Relaxed structures: La3Pd2Ge4

A uniaxial stress strained La3Pd2Ge4 along [010]. Positive strain is tensile. Indices refer to the conventional cell of the ordered crystal (C2/m). The atoms and the rest of the lattice relaxed, so that the only stress is the imposed one.

La3Pd2Ge4 (C2/m), -1% uniaxial strain along [010], relaxed in r2SCAN (VASP):
{"group": "C2/m", "cell": {"a": 11.52, "b": 4.29, "c": 8.636, "beta": 101.58}, "sites": [["Ge", "4i", 0.0491, 0, 0.3825], ["Ge", "4i", 0.2179, 0.5, 0.0601], ["La", "2a", 0, 0, 0], ["La", "4i", 0.165, 0.5, 0.6646], ["Pd", "4i", 0.1118, 0.5, 0.2811]]}

La3Pd2Ge4 (C2/m), -1% uniaxial strain along [010], relaxed in PBEsol (VASP):
{"group": "C2/m", "cell": {"a": 11.31, "b": 4.283, "c": 8.52, "beta": 102.41}, "sites": [["Ge", "4i", 0.0511, 0, 0.3842], ["Ge", "4i", 0.2265, 0.5, 0.0675], ["La", "2a", 0, 0, 0], ["La", "4i", 0.1669, 0.5, 0.6626], ["Pd", "4i", 0.106, 0.5, 0.2758]]}

La3Pd2Ge4 (C2/m), -0.5% uniaxial strain along [010], relaxed in r2SCAN (VASP):
{"group": "C2/m", "cell": {"a": 11.49, "b": 4.312, "c": 8.622, "beta": 101.53}, "sites": [["Ge", "4i", 0.0506, 0, 0.3835], ["Ge", "4i", 0.2196, 0.5, 0.0617], ["La", "2a", 0, 0, 0], ["La", "4i", 0.165, 0.5, 0.6644], ["Pd", "4i", 0.1104, 0.5, 0.2805]]}

La3Pd2Ge4 (C2/m), -0.5% uniaxial strain along [010], relaxed in PBEsol (VASP):
{"group": "C2/m", "cell": {"a": 11.289, "b": 4.304, "c": 8.502, "beta": 102.43}, "sites": [["Ge", "4i", 0.0513, 0, 0.384], ["Ge", "4i", 0.2268, 0.5, 0.0677], ["La", "2a", 0, 0, 0], ["La", "4i", 0.1669, 0.5, 0.6625], ["Pd", "4i", 0.1055, 0.5, 0.2762]]}

La3Pd2Ge4 (C2/m), +0.5% uniaxial strain along [010], relaxed in r2SCAN (VASP):
{"group": "C2/m", "cell": {"a": 11.443, "b": 4.355, "c": 8.589, "beta": 101.48}, "sites": [["Ge", "4i", 0.0524, 0, 0.3844], ["Ge", "4i", 0.2222, 0.5, 0.0642], ["La", "2a", 0, 0, 0], ["La", "4i", 0.1649, 0.5, 0.664], ["Pd", "4i", 0.1083, 0.5, 0.28]]}

La3Pd2Ge4 (C2/m), +0.5% uniaxial strain along [010], relaxed in PBEsol (VASP):
{"group": "C2/m", "cell": {"a": 11.249, "b": 4.347, "c": 8.468, "beta": 102.44}, "sites": [["Ge", "4i", 0.0517, 0, 0.3837], ["Ge", "4i", 0.2268, 0.5, 0.0679], ["La", "2a", 0, 0, 0], ["La", "4i", 0.1668, 0.5, 0.6624], ["Pd", "4i", 0.1049, 0.5, 0.2773]]}

La3Pd2Ge4 (C2/m), +1% uniaxial strain along [010], relaxed in r2SCAN (VASP):
{"group": "C2/m", "cell": {"a": 11.421, "b": 4.377, "c": 8.573, "beta": 101.46}, "sites": [["Ge", "4i", 0.053, 0, 0.3845], ["Ge", "4i", 0.2228, 0.5, 0.0649], ["La", "2a", 0, 0, 0], ["La", "4i", 0.1649, 0.5, 0.6639], ["Pd", "4i", 0.1076, 0.5, 0.2801]]}

La3Pd2Ge4 (C2/m), +1% uniaxial strain along [010], relaxed in PBEsol (VASP):
{"group": "C2/m", "cell": {"a": 11.23, "b": 4.369, "c": 8.452, "beta": 102.44}, "sites": [["Ge", "4i", 0.0518, 0, 0.3835], ["Ge", "4i", 0.2267, 0.5, 0.0678], ["La", "2a", 0, 0, 0], ["La", "4i", 0.1667, 0.5, 0.6624], ["Pd", "4i", 0.1046, 0.5, 0.2779]]}

La3Pd2Ge4 (C2/m), +1% uniaxial strain along [010], other dimensions held, relaxed in r2SCAN (VASP):
{"group": "C2/m", "cell": {"a": 11.465, "b": 4.377, "c": 8.606, "beta": 101.51}, "sites": [["Ge", "4i", 0.0529, 0, 0.3844], ["Ge", "4i", 0.2225, 0.5, 0.0649], ["La", "2a", 0, 0, 0], ["La", "4i", 0.1647, 0.5, 0.664], ["Pd", "4i", 0.1081, 0.5, 0.2802]]}

La3Pd2Ge4 (C2/m), +1% uniaxial strain along [010], other dimensions held, relaxed in PBEsol (VASP):
{"group": "C2/m", "cell": {"a": 11.267, "b": 4.369, "c": 8.485, "beta": 102.44}, "sites": [["Ge", "4i", 0.0521, 0, 0.3838], ["Ge", "4i", 0.2267, 0.5, 0.0681], ["La", "2a", 0, 0, 0], ["La", "4i", 0.1666, 0.5, 0.6624], ["Pd", "4i", 0.1047, 0.5, 0.2777]]}
